Relaxed structures from a DFT study of ZnMe2 adsorbed on bare C54-TiSi2(001)

They can include metastable forms and reference structures, such as a clean host or a free molecule. Learned potentials proposed many of the starting structures, and made any amorphous part.

A slab (2 C, 6 H, 64 Si, 32 Ti and 1 Zn atoms), relaxed in r2SCAN+rVV10 with the first 48 atoms held:
105
Lattice="12.5473 0 0 -1.763 12.492 0 0 0 27" pbc="T T F"
Si 4.962 0.254 5
Ti 2.242 0.781 5
Si 12.07 1.307 5
Si 9.447 1.816 5
Ti 6.727 2.342 5
Si 4.008 2.869 5
Si 1.384 3.377 5
Ti 11.212 3.904 5
Si 8.493 4.43 5
Si 5.869 4.939 5
Ti 3.15 5.465 5
Si 0.43 5.992 5
Si 10.354 6.5 5
Ti 7.635 7.027 5
Si 4.915 7.553 5
Si 2.292 8.062 5
Ti -0.428 8.588 5
Si 9.4 9.115 5
Si 6.776 9.623 5
Ti 4.057 10.15 5
Si 1.337 10.676 5
Si -1.286 11.184 5
Ti 8.542 11.711 5
Si 5.822 12.238 5
Ti 0 0 7.127
Si 9.828 0.527 7.127
Si 7.204 1.035 7.127
Ti 4.485 1.562 7.127
Si 1.765 2.088 7.127
Si 11.689 2.596 7.127
Ti 8.97 3.123 7.127
Si 6.25 3.65 7.127
Si 3.627 4.158 7.127
Ti 0.907 4.684 7.127
Si 10.735 5.211 7.127
Si 8.112 5.719 7.127
Ti 5.392 6.246 7.127
Si 2.673 6.773 7.127
Si 0.049 7.281 7.127
Ti 9.877 7.808 7.127
Si 7.157 8.334 7.127
Si 4.534 8.842 7.127
Ti 1.815 9.369 7.127
Si -0.905 9.896 7.127
Si 9.019 10.404 7.127
Ti 6.299 10.931 7.127
Si 3.58 11.457 7.127
Si 0.956 11.965 7.127
Ti 2.689 3.133 9.238
Ti 11.66 6.248 9.242
Ti 8.094 9.367 9.242
Ti 4.517 12.482 9.238
Si 3.555 0.563 9.338
Si 0.915 1.045 9.252
Ti 10.758 1.562 9.345
Si 8.055 2.078 9.252
Si 5.414 2.56 9.339
Si -0.042 3.714 9.281
Si 9.871 4.208 9.252
Ti 7.191 4.688 9.331
Si 4.498 5.138 9.3
Si 1.855 5.67 9.278
Si 8.93 6.822 9.283
Si 6.29 7.306 9.261
Si 0.916 8.31 9.261
Si 10.824 8.793 9.283
Si 5.352 9.945 9.279
Si 2.708 10.478 9.3
Ti 0.014 10.927 9.331
Si 9.883 11.407 9.251
Si 7.248 11.901 9.281
Ti 3.603 7.808 9.373
Si 11.303 0.006 11.388
Ti 8.709 0.779 11.36
Si 6.102 1.179 11.425
Si 2.868 1.944 11.426
Ti 0.262 2.345 11.36
Si 10.214 3.117 11.388
Si 7.724 3.2 11.373
Si 2.103 4.355 11.419
Ti 9.346 5.531 11.383
Si 6.687 6.215 11.394
Si 4.16 6.262 11.412
Ti 1.448 6.987 11.379
Ti 5.759 8.629 11.38
Si 0.52 9.401 11.393
Si 3.047 9.353 11.411
Ti 10.408 10.084 11.382
Si 5.104 11.26 11.418
Si -0.518 12.415 11.373
Si -0.46 5.059 11.46
Si 11.267 7.417 11.468
Si 8.487 8.198 11.468
Si 7.667 10.557 11.46
Ti 4.921 3.749 11.562
Ti 2.286 11.867 11.561
Zn 4.485 1.562 13.203
H 5.1 4.332 13.616
H 2.105 11.283 13.614
C 4.995 3.324 14.074
C 2.212 12.291 14.072
H 5.939 3.168 14.6
H 1.267 12.447 14.598
H 4.2 3.478 14.809
H 3.006 12.135 14.807

A slab (2 C, 6 H, 64 Si, 32 Ti and 1 Zn atoms), relaxed in r2SCAN+rVV10 with the first 48 atoms held:
105
Lattice="12.5473 0 0 -1.763 12.492 0 0 0 27" pbc="T T F"
Si 4.962 0.254 5
Ti 2.242 0.781 5
Si 12.07 1.307 5
Si 9.447 1.816 5
Ti 6.727 2.342 5
Si 4.008 2.869 5
Si 1.384 3.377 5
Ti 11.212 3.904 5
Si 8.493 4.43 5
Si 5.869 4.939 5
Ti 3.15 5.465 5
Si 0.43 5.992 5
Si 10.354 6.5 5
Ti 7.635 7.027 5
Si 4.915 7.553 5
Si 2.292 8.062 5
Ti -0.428 8.588 5
Si 9.4 9.115 5
Si 6.776 9.623 5
Ti 4.057 10.15 5
Si 1.337 10.676 5
Si -1.286 11.184 5
Ti 8.542 11.711 5
Si 5.822 12.238 5
Ti 0 0 7.127
Si 9.828 0.527 7.127
Si 7.204 1.035 7.127
Ti 4.485 1.562 7.127
Si 1.765 2.088 7.127
Si 11.689 2.596 7.127
Ti 8.97 3.123 7.127
Si 6.25 3.65 7.127
Si 3.627 4.158 7.127
Ti 0.907 4.684 7.127
Si 10.735 5.211 7.127
Si 8.112 5.719 7.127
Ti 5.392 6.246 7.127
Si 2.673 6.773 7.127
Si 0.049 7.281 7.127
Ti 9.877 7.808 7.127
Si 7.157 8.334 7.127
Si 4.534 8.842 7.127
Ti 1.815 9.369 7.127
Si -0.905 9.896 7.127
Si 9.019 10.404 7.127
Ti 6.299 10.931 7.127
Si 3.58 11.457 7.127
Si 0.956 11.965 7.127
Si 8.059 2.035 9.245
Ti 2.71 3.132 9.242
Ti -0.878 6.257 9.244
Ti 8.098 9.354 9.249
Si 2.716 10.45 9.249
Ti 4.499 12.484 9.234
Si 3.516 0.589 9.279
Si 0.888 1.121 9.29
Ti 10.743 1.55 9.3
Si 5.412 2.544 9.286
Si -0.042 3.693 9.331
Si 9.907 4.191 9.293
Ti 7.187 4.669 9.344
Si 4.506 5.176 9.253
Si 1.87 5.671 9.278
Si 8.963 6.781 9.35
Si 6.327 7.291 9.263
Ti 3.615 7.816 9.344
Si 0.908 8.322 9.254
Si 10.827 8.801 9.287
Si 5.359 9.945 9.291
Si 9.87 11.439 9.263
Si 7.242 11.903 9.28
Ti 0.012 10.956 9.352
Si 10.01 2.863 11.317
Si 11.224 0.07 11.374
Ti 8.504 0.663 11.38
Si 3.108 1.923 11.448
Si 7.531 3.054 11.387
Ti 4.999 3.861 11.384
Si -0.21 5.203 11.432
Si 6.734 6.197 11.387
Si 4.205 6.3 11.382
Ti 1.573 7.054 11.357
Si 11.271 7.551 11.417
Ti 5.78 8.629 11.383
Si 0.585 9.441 11.387
Si 3.103 9.375 11.387
Ti 10.418 10.131 11.391
Si 7.675 10.56 11.449
Ti 2.146 11.771 11.376
Si -0.543 12.489 11.405
Si 5.799 1.146 11.467
Si 2.273 4.337 11.45
Si 8.529 8.207 11.503
Si 4.853 11.276 11.452
Ti 0.309 2.447 11.551
Ti 9.517 5.467 11.559
Zn 11.149 3.978 13.152
H 0.642 2.029 13.626
H 9.137 5.993 13.598
C 9.721 5.148 14.025
C -0.143 2.682 14.067
H 8.984 4.5 14.503
H 11.774 1.992 14.632
H 0.419 3.304 14.769
H 10.306 5.648 14.801

A slab (2 C, 6 H, 64 Si, 32 Ti and 1 Zn atoms), relaxed in r2SCAN+rVV10 with the first 48 atoms held:
105
Lattice="12.5473 0 0 -1.763 12.492 0 0 0 27" pbc="T T F"
Si 4.962 0.254 5
Ti 2.242 0.781 5
Si 12.07 1.307 5
Si 9.447 1.816 5
Ti 6.727 2.342 5
Si 4.008 2.869 5
Si 1.384 3.377 5
Ti 11.212 3.904 5
Si 8.493 4.43 5
Si 5.869 4.939 5
Ti 3.15 5.465 5
Si 0.43 5.992 5
Si 10.354 6.5 5
Ti 7.635 7.027 5
Si 4.915 7.553 5
Si 2.292 8.062 5
Ti -0.428 8.588 5
Si 9.4 9.115 5
Si 6.776 9.623 5
Ti 4.057 10.15 5
Si 1.337 10.676 5
Si -1.286 11.184 5
Ti 8.542 11.711 5
Si 5.822 12.238 5
Ti 0 0 7.127
Si 9.828 0.527 7.127
Si 7.204 1.035 7.127
Ti 4.485 1.562 7.127
Si 1.765 2.088 7.127
Si 11.689 2.596 7.127
Ti 8.97 3.123 7.127
Si 6.25 3.65 7.127
Si 3.627 4.158 7.127
Ti 0.907 4.684 7.127
Si 10.735 5.211 7.127
Si 8.112 5.719 7.127
Ti 5.392 6.246 7.127
Si 2.673 6.773 7.127
Si 0.049 7.281 7.127
Ti 9.877 7.808 7.127
Si 7.157 8.334 7.127
Si 4.534 8.842 7.127
Ti 1.815 9.369 7.127
Si -0.905 9.896 7.127
Si 9.019 10.404 7.127
Ti 6.299 10.931 7.127
Si 3.58 11.457 7.127
Si 0.956 11.965 7.127
Ti 2.682 3.114 9.242
Si 9.881 4.212 9.245
Ti -0.87 6.255 9.234
Si 0.913 8.289 9.249
Ti 8.078 9.383 9.249
Ti 4.506 12.482 9.243
Si 3.522 0.575 9.279
Si 0.887 1.071 9.253
Ti 10.752 1.577 9.342
Si 8.032 2.057 9.294
Si 5.434 2.554 9.331
Si -0.02 3.701 9.287
Ti 7.195 4.697 9.299
Si 4.505 5.125 9.29
Si 1.877 5.657 9.279
Si 8.935 6.834 9.28
Si 6.307 7.299 9.263
Si 10.817 8.793 9.291
Si 5.35 9.938 9.287
Si 2.72 10.417 9.254
Ti 0.014 10.923 9.345
Si 9.85 11.446 9.263
Ti 3.617 7.783 9.353
Si 7.213 11.957 9.35
Si 7.925 3.387 11.318
Si 11.201 0.048 11.387
Si 5.602 1.043 11.431
Ti 0.392 2.385 11.385
Si 10.404 3.189 11.385
Si 2.281 4.324 11.447
Ti 9.435 5.582 11.381
Si 4.171 6.248 11.406
Si 6.716 6.175 11.374
Ti 1.482 6.968 11.376
Si 8.502 8.176 11.448
Ti 5.759 8.607 11.392
Si 3.045 9.299 11.387
Si 0.526 9.362 11.387
Ti 10.395 10.109 11.383
Si 4.905 11.189 11.418
Ti 2.056 11.684 11.358
Si -0.58 12.439 11.381
Si 3.119 1.908 11.451
Si -0.409 5.1 11.467
Si 11.322 7.463 11.451
Si 7.647 10.531 11.504
Ti 8.423 0.781 11.557
Ti 5.083 3.799 11.554
Zn 6.784 2.271 13.151
H 8.835 0.296 13.6
H 4.703 4.18 13.622
C 8.202 1.102 14.035
C 5.521 3.567 14.059
H 8.904 1.76 14.55
H 6.138 4.287 14.599
H 7.615 0.559 14.779
H 4.991 2.942 14.782

A slab (2 C, 6 H, 64 Si, 32 Ti and 1 Zn atoms), relaxed in r2SCAN+rVV10 with the first 48 atoms held:
105
Lattice="12.5473 0 0 -1.763 12.492 0 0 0 27" pbc="T T F"
Si 4.962 0.254 5
Ti 2.242 0.781 5
Si 12.07 1.307 5
Si 9.447 1.816 5
Ti 6.727 2.342 5
Si 4.008 2.869 5
Si 1.384 3.377 5
Ti 11.212 3.904 5
Si 8.493 4.43 5
Si 5.869 4.939 5
Ti 3.15 5.465 5
Si 0.43 5.992 5
Si 10.354 6.5 5
Ti 7.635 7.027 5
Si 4.915 7.553 5
Si 2.292 8.062 5
Ti -0.428 8.588 5
Si 9.4 9.115 5
Si 6.776 9.623 5
Ti 4.057 10.15 5
Si 1.337 10.676 5
Si -1.286 11.184 5
Ti 8.542 11.711 5
Si 5.822 12.238 5
Ti 0 0 7.127
Si 9.828 0.527 7.127
Si 7.204 1.035 7.127
Ti 4.485 1.562 7.127
Si 1.765 2.088 7.127
Si 11.689 2.596 7.127
Ti 8.97 3.123 7.127
Si 6.25 3.65 7.127
Si 3.627 4.158 7.127
Ti 0.907 4.684 7.127
Si 10.735 5.211 7.127
Si 8.112 5.719 7.127
Ti 5.392 6.246 7.127
Si 2.673 6.773 7.127
Si 0.049 7.281 7.127
Ti 9.877 7.808 7.127
Si 7.157 8.334 7.127
Si 4.534 8.842 7.127
Ti 1.815 9.369 7.127
Si -0.905 9.896 7.127
Si 9.019 10.404 7.127
Ti 6.299 10.931 7.127
Si 3.58 11.457 7.127
Si 0.956 11.965 7.127
Si 3.58 0.456 9.237
Si 1.812 5.79 9.236
Ti 11.647 6.255 9.249
Ti 3.608 7.82 9.24
Ti 0.021 10.918 9.24
Ti 4.53 12.483 9.249
Si 0.957 0.99 9.348
Ti 10.786 1.559 9.328
Si 8.043 2.081 9.255
Si 5.405 2.557 9.349
Ti 2.696 3.123 9.348
Si -0.013 3.689 9.349
Si 9.896 4.165 9.255
Ti 7.154 4.687 9.328
Si 4.435 5.256 9.348
Si 8.922 6.777 9.265
Si 6.311 7.304 9.276
Si 0.85 8.376 9.271
Si 10.81 8.823 9.283
Ti 8.088 9.369 9.306
Si 5.367 9.915 9.283
Si 2.779 10.362 9.271
Si 9.865 11.435 9.276
Si 7.255 11.961 9.265
Si 3.302 1.531 11.349
Si 2.09 4.715 11.347
Si 11.364 0.123 11.399
Ti 8.576 0.799 11.393
Si 10.302 3.022 11.365
Si 7.638 3.224 11.365
Ti 9.364 5.447 11.393
Si 6.577 6.124 11.398
Ti 1.275 7.116 11.408
Si 11.149 7.489 11.414
Si 8.59 7.95 11.395
Ti 5.851 8.639 11.414
Si 3.136 9.021 11.419
Si 0.492 9.716 11.418
Ti 10.326 10.099 11.414
Si 7.586 10.788 11.395
Si 5.028 11.25 11.414
Ti 2.354 11.622 11.408
Si 5.866 1.184 11.476
Ti 0.562 2.372 11.513
Ti 4.83 3.874 11.513
Si -0.474 5.061 11.476
Si 3.962 6.632 11.48
Si -0.333 12.106 11.481
Zn 2.697 3.123 13.116
H 0.006 2.218 13.555
H 5.397 3.999 13.554
C 0.99 2.497 13.993
C 4.402 3.759 13.991
H 1.266 1.625 14.59
H 4.14 4.652 14.563
H 4.626 2.942 14.681
H 0.743 3.327 14.66

A slab (2 C, 6 H, 64 Si, 32 Ti and 1 Zn atoms), relaxed in rev-vdW-DF2 with the first 48 atoms held:
105
Lattice="12.6175 0 0 -1.7729 12.5619 0 0 0 27.1512" pbc="T T F"
Si 4.99 0.255 5.028
Ti 2.255 0.785 5.028
Si 12.138 1.314 5.028
Si 9.5 1.826 5.028
Ti 6.765 2.355 5.028
Si 4.03 2.885 5.028
Si 1.392 3.396 5.028
Ti 11.275 3.926 5.028
Si 8.541 4.455 5.028
Si 5.902 4.967 5.028
Ti 3.168 5.496 5.028
Si 0.432 6.026 5.028
Si 10.412 6.536 5.028
Ti 7.678 7.066 5.028
Si 4.942 7.595 5.028
Si 2.305 8.107 5.028
Ti -0.43 8.636 5.028
Si 9.453 9.166 5.028
Si 6.814 9.677 5.028
Ti 4.08 10.207 5.028
Si 1.344 10.736 5.028
Si -1.293 11.247 5.028
Ti 8.59 11.777 5.028
Si 5.855 12.306 5.028
Ti 0 0 7.167
Si 9.883 0.53 7.167
Si 7.244 1.041 7.167
Ti 4.51 1.571 7.167
Si 1.775 2.1 7.167
Si 11.755 2.611 7.167
Ti 9.02 3.141 7.167
Si 6.285 3.67 7.167
Si 3.647 4.181 7.167
Ti 0.912 4.71 7.167
Si 10.795 5.24 7.167
Si 8.157 5.751 7.167
Ti 5.422 6.281 7.167
Si 2.688 6.811 7.167
Si 0.049 7.322 7.167
Ti 9.932 7.852 7.167
Si 7.197 8.381 7.167
Si 4.559 8.892 7.167
Ti 1.825 9.421 7.167
Si -0.91 9.951 7.167
Si 9.069 10.462 7.167
Ti 6.334 10.992 7.167
Si 3.6 11.521 7.167
Si 0.961 12.032 7.167
Si 0.911 1.046 9.303
Si 8.109 2.095 9.303
Ti 2.702 3.154 9.288
Si -0.036 3.731 9.326
Si 9.924 4.226 9.305
Si 1.858 5.705 9.328
Ti 11.726 6.284 9.295
Si 8.986 6.857 9.333
Si 6.32 7.34 9.313
Si 0.927 8.363 9.312
Si 10.878 8.845 9.333
Ti 8.139 9.419 9.295
Si 5.389 9.997 9.329
Si 9.941 11.477 9.305
Si 7.282 11.971 9.326
Ti 4.545 12.548 9.288
Si 3.586 0.568 9.387
Ti 10.818 1.57 9.393
Si 5.434 2.573 9.388
Ti 7.232 4.712 9.377
Si 4.527 5.172 9.355
Ti 3.623 7.851 9.419
Si 2.719 10.531 9.355
Ti 0.015 10.991 9.377
Ti 8.744 0.781 11.41
Ti 0.277 2.36 11.409
Si 7.752 3.227 11.444
Ti 9.401 5.552 11.436
Ti 1.452 7.035 11.431
Ti 5.796 8.668 11.432
Ti 10.464 10.15 11.436
Si -0.505 12.476 11.443
Si 11.369 0.025 11.456
Si 6.121 1.185 11.479
Si 2.9 1.956 11.479
Si 10.269 3.115 11.456
Si 2.129 4.394 11.492
Si -0.451 5.076 11.523
Si 6.728 6.23 11.462
Si 4.177 6.312 11.48
Si 11.312 7.46 11.535
Si 8.552 8.242 11.535
Si 3.071 9.391 11.48
Si 0.519 9.473 11.461
Si 7.698 10.627 11.523
Si 5.118 11.309 11.492
Ti 4.938 3.769 11.616
Ti 2.31 11.934 11.615
Zn 4.51 1.57 13.291
H 5.114 4.365 13.657
H 2.131 11.337 13.655
C 5.018 3.358 14.141
C 2.228 12.344 14.139
H 5.975 3.213 14.664
H 1.272 12.49 14.662
H 4.222 3.52 14.884
H 3.024 12.181 14.882

A slab (2 C, 6 H, 64 Si, 32 Ti and 1 Zn atoms), relaxed in vdW-DF2 with the first 48 atoms held:
105
Lattice="12.8861 0 0 -1.8106 12.8293 0 0 0 27.729" pbc="T T F"
Si 5.096 0.261 5.135
Ti 2.303 0.802 5.135
Si 12.396 1.342 5.135
Si 9.702 1.865 5.135
Ti 6.909 2.405 5.135
Si 4.116 2.946 5.135
Si 1.421 3.468 5.135
Ti 11.515 4.009 5.135
Si 8.722 4.55 5.135
Si 6.028 5.072 5.135
Ti 3.235 5.613 5.135
Si 0.442 6.154 5.135
Si 10.634 6.676 5.135
Ti 7.841 7.217 5.135
Si 5.048 7.757 5.135
Si 2.354 8.28 5.135
Ti -0.44 8.82 5.135
Si 9.654 9.361 5.135
Si 6.959 9.883 5.135
Ti 4.166 10.424 5.135
Si 1.373 10.964 5.135
Si -1.321 11.486 5.135
Ti 8.773 12.027 5.135
Si 5.979 12.568 5.135
Ti 0 0 7.319
Si 10.093 0.541 7.319
Si 7.399 1.063 7.319
Ti 4.606 1.604 7.319
Si 1.813 2.144 7.319
Si 12.005 2.666 7.319
Ti 9.212 3.207 7.319
Si 6.419 3.749 7.319
Si 3.725 4.27 7.319
Ti 0.931 4.811 7.319
Si 11.025 5.352 7.319
Si 8.331 5.873 7.319
Ti 5.538 6.415 7.319
Si 2.745 6.956 7.319
Si 0.05 7.478 7.319
Ti 10.144 8.019 7.319
Si 7.35 8.559 7.319
Si 4.656 9.081 7.319
Ti 1.864 9.622 7.319
Si -0.929 10.163 7.319
Si 9.262 10.685 7.319
Ti 6.469 11.226 7.319
Si 3.677 11.766 7.319
Si 0.982 12.288 7.319
Si 0.934 1.015 9.475
Si 8.277 2.192 9.475
Ti 2.768 3.222 9.48
Si -0.028 3.816 9.493
Si 10.214 4.229 9.492
Ti 7.4 4.81 9.514
Si 1.899 5.836 9.477
Si 9.332 6.921 9.494
Si 6.372 7.493 9.483
Si 1.029 8.544 9.483
Si 10.956 9.115 9.494
Si 5.502 10.201 9.478
Ti 0 11.227 9.513
Si 10.073 11.808 9.492
Si 7.429 12.22 9.493
Ti 4.633 12.814 9.48
Si 3.699 0.558 9.555
Ti 11.049 1.604 9.558
Si 5.512 2.649 9.556
Si 4.683 5.325 9.607
Ti -0.889 6.433 9.621
Ti 3.7 8.018 9.595
Ti 8.29 9.604 9.621
Si 2.718 10.712 9.607
Si 7.806 7.099 11.397
Si -0.405 8.939 11.396
Ti 8.798 0.814 11.529
Ti 0.414 2.393 11.529
Si 6.193 1.359 11.609
Si 3.019 1.848 11.609
Si 7.834 3.363 11.641
Si 2.45 4.744 11.628
Ti 9.809 5.55 11.621
Ti 1.534 7.193 11.628
Ti 5.868 8.844 11.629
Ti 10.478 10.486 11.621
Si 4.952 11.293 11.628
Si -0.432 12.674 11.641
Si 11.775 0.194 11.712
Si 10.323 3.013 11.712
Ti 4.949 3.793 11.832
Si -0.015 4.934 11.813
Si 4.529 6.483 11.754
Si 2.873 9.554 11.753
Si 7.416 11.103 11.814
Ti 2.453 12.244 11.831
Si 11.858 6.898 12.577
Si 8.429 9.139 12.577
Zn 4.606 1.604 13.603
H 5.249 4.397 13.938
H 2.151 11.639 13.936
C 5.052 3.442 14.464
C 2.349 12.594 14.462
H 5.952 3.261 15.054
H 4.219 3.661 15.134
H 3.182 12.374 15.133
H 1.448 12.775 15.052

A slab (2 C, 6 H, 64 Si, 32 Ti and 1 Zn atoms), relaxed in optB88-vdW with the first 48 atoms held:
105
Lattice="12.6778 0 0 -1.7814 12.6219 0 0 0 27.2808" pbc="T T F"
Si 5.014 0.257 5.052
Ti 2.265 0.789 5.052
Si 12.195 1.321 5.052
Si 9.545 1.835 5.052
Ti 6.797 2.366 5.052
Si 4.05 2.899 5.052
Si 1.398 3.412 5.052
Ti 11.329 3.945 5.052
Si 8.581 4.476 5.052
Si 5.93 4.99 5.052
Ti 3.183 5.522 5.052
Si 0.434 6.054 5.052
Si 10.462 6.568 5.052
Ti 7.714 7.1 5.052
Si 4.966 7.632 5.052
Si 2.316 8.146 5.052
Ti -0.433 8.677 5.052
Si 9.498 9.21 5.052
Si 6.847 9.723 5.052
Ti 4.099 10.256 5.052
Si 1.351 10.787 5.052
Si -1.299 11.3 5.052
Ti 8.631 11.833 5.052
Si 5.883 12.365 5.052
Ti 0 0 7.201
Si 9.93 0.532 7.201
Si 7.279 1.046 7.201
Ti 4.532 1.578 7.201
Si 1.783 2.11 7.201
Si 11.811 2.623 7.201
Ti 9.063 3.156 7.201
Si 6.315 3.688 7.201
Si 3.665 4.201 7.201
Ti 0.916 4.733 7.201
Si 10.847 5.265 7.201
Si 8.196 5.779 7.201
Ti 5.448 6.311 7.201
Si 2.701 6.843 7.201
Si 0.049 7.357 7.201
Ti 9.98 7.889 7.201
Si 7.231 8.421 7.201
Si 4.581 8.934 7.201
Ti 1.834 9.466 7.201
Si -0.914 9.999 7.201
Si 9.113 10.512 7.201
Ti 6.364 11.045 7.201
Si 3.617 11.576 7.201
Si 0.966 12.089 7.201
Ti 6.327 0.001 9.314
Si 0.925 1.018 9.331
Si 8.138 2.137 9.331
Ti 2.736 3.154 9.314
Si -0.017 3.728 9.331
Si 10.003 4.198 9.333
Si 6.244 7.423 9.312
Si 1.038 8.355 9.312
Si 9.956 11.58 9.333
Si 7.298 12.049 9.331
Si 3.614 0.548 9.421
Ti 10.87 1.578 9.4
Si 5.449 2.608 9.422
Ti 7.269 4.741 9.396
Si 4.566 5.213 9.432
Si 1.913 5.702 9.362
Si 9.16 6.824 9.359
Si 10.799 8.953 9.359
Si 5.369 10.075 9.363
Si 2.715 10.565 9.432
Ti 0.012 11.036 9.396
Ti -0.874 6.329 9.457
Ti 3.641 7.889 9.465
Ti 8.156 9.448 9.457
Si 7.495 6.849 11.255
Si -0.212 8.929 11.255
Ti 8.707 0.813 11.403
Ti 0.357 2.343 11.403
Si 11.455 0.132 11.476
Si 6.116 1.252 11.476
Si 2.948 1.904 11.476
Si 10.287 3.024 11.476
Si 7.745 3.282 11.467
Si 2.303 4.46 11.519
Si -0.182 4.853 11.537
Ti 9.599 5.49 11.462
Si 4.537 6.406 11.534
Ti 1.502 7.013 11.482
Ti 5.78 8.765 11.482
Si 2.745 9.372 11.535
Ti 10.361 10.287 11.462
Si 7.464 10.925 11.537
Si 4.979 11.317 11.52
Si -0.463 12.496 11.466
Ti 4.881 3.744 11.681
Ti 2.402 12.034 11.681
Si 8.358 8.87 12.25
Si 11.602 6.908 12.25
Zn 4.532 1.578 13.355
H 5.172 4.375 13.704
H 2.117 11.402 13.704
C 5.039 3.378 14.191
C 2.243 12.4 14.191
H 5.986 3.206 14.718
H 1.293 12.568 14.714
H 4.248 3.561 14.928
H 3.032 12.22 14.931

The free adsorbate (2 C, 6 H and 1 Zn atoms), relaxed in optB88-vdW:
9
pbc="F F F"
Zn 0 0 0
C 0.37 0.543 -1.817
H -0.546 0.868 -2.324
H 0.8 -0.285 -2.394
H 1.083 1.376 -1.839
C -0.371 -0.543 1.817
H -1.045 -1.408 1.839
H 0.553 -0.822 2.339
H -0.845 0.27 2.38

A slab (64 Si and 32 Ti atoms), relaxed in optB88-vdW with the first 48 atoms held:
96
Lattice="12.6778 0 0 -1.7814 12.6219 0 0 0 27.2808" pbc="T T F"
Si 5.014 0.257 5.052
Ti 2.265 0.789 5.052
Si 12.195 1.321 5.052
Si 9.545 1.835 5.052
Ti 6.797 2.366 5.052
Si 4.05 2.899 5.052
Si 1.398 3.412 5.052
Ti 11.329 3.945 5.052
Si 8.581 4.476 5.052
Si 5.93 4.99 5.052
Ti 3.183 5.522 5.052
Si 0.434 6.054 5.052
Si 10.462 6.568 5.052
Ti 7.714 7.1 5.052
Si 4.966 7.632 5.052
Si 2.316 8.146 5.052
Ti -0.433 8.677 5.052
Si 9.498 9.21 5.052
Si 6.847 9.723 5.052
Ti 4.099 10.256 5.052
Si 1.351 10.787 5.052
Si -1.299 11.3 5.052
Ti 8.631 11.833 5.052
Si 5.883 12.365 5.052
Ti 0 0 7.201
Si 9.93 0.532 7.201
Si 7.279 1.046 7.201
Ti 4.532 1.578 7.201
Si 1.783 2.11 7.201
Si 11.811 2.623 7.201
Ti 9.063 3.156 7.201
Si 6.315 3.688 7.201
Si 3.665 4.201 7.201
Ti 0.916 4.733 7.201
Si 10.847 5.265 7.201
Si 8.196 5.779 7.201
Ti 5.448 6.311 7.201
Si 2.701 6.843 7.201
Si 0.049 7.357 7.201
Ti 9.98 7.889 7.201
Si 7.231 8.421 7.201
Si 4.581 8.934 7.201
Ti 1.834 9.466 7.201
Si -0.914 9.999 7.201
Si 9.113 10.512 7.201
Ti 6.364 11.045 7.201
Si 3.617 11.576 7.201
Si 0.966 12.089 7.201
Ti 6.314 0.012 9.324
Si 0.926 1.027 9.338
Si 8.137 2.128 9.338
Ti 2.749 3.144 9.324
Si -0.011 3.718 9.338
Si 9.998 4.192 9.34
Si 6.249 7.439 9.309
Si 1.032 8.339 9.309
Si 9.961 11.585 9.34
Si 7.293 12.059 9.338
Si 3.59 0.566 9.39
Ti 10.87 1.578 9.402
Si 5.474 2.589 9.39
Ti 7.255 4.741 9.408
Si 4.554 5.251 9.4
Si 1.91 5.695 9.366
Si 9.161 6.826 9.363
Si 10.798 8.952 9.364
Si 5.372 10.083 9.366
Si 2.727 10.526 9.4
Ti 0.027 11.036 9.408
Ti -0.873 6.321 9.457
Ti 3.641 7.889 9.459
Ti 8.154 9.456 9.457
Si 7.496 6.857 11.253
Si -0.214 8.921 11.254
Ti 8.657 0.808 11.424
Ti 0.407 2.348 11.424
Si 11.454 0.147 11.48
Si 10.287 3.009 11.48
Si 7.705 3.26 11.473
Ti 4.945 3.834 11.52
Si 2.318 4.407 11.544
Si -0.182 4.842 11.535
Ti 9.594 5.481 11.469
Si 4.545 6.436 11.524
Ti 1.499 6.994 11.482
Ti 5.784 8.784 11.482
Si 2.737 9.342 11.524
Ti 10.366 10.297 11.468
Si 7.464 10.935 11.535
Si 4.964 11.37 11.545
Ti 2.339 11.944 11.52
Si -0.422 12.518 11.472
Si 5.968 1.212 11.562
Si 3.096 1.943 11.562
Si 11.601 6.897 12.247
Si 8.359 8.881 12.246
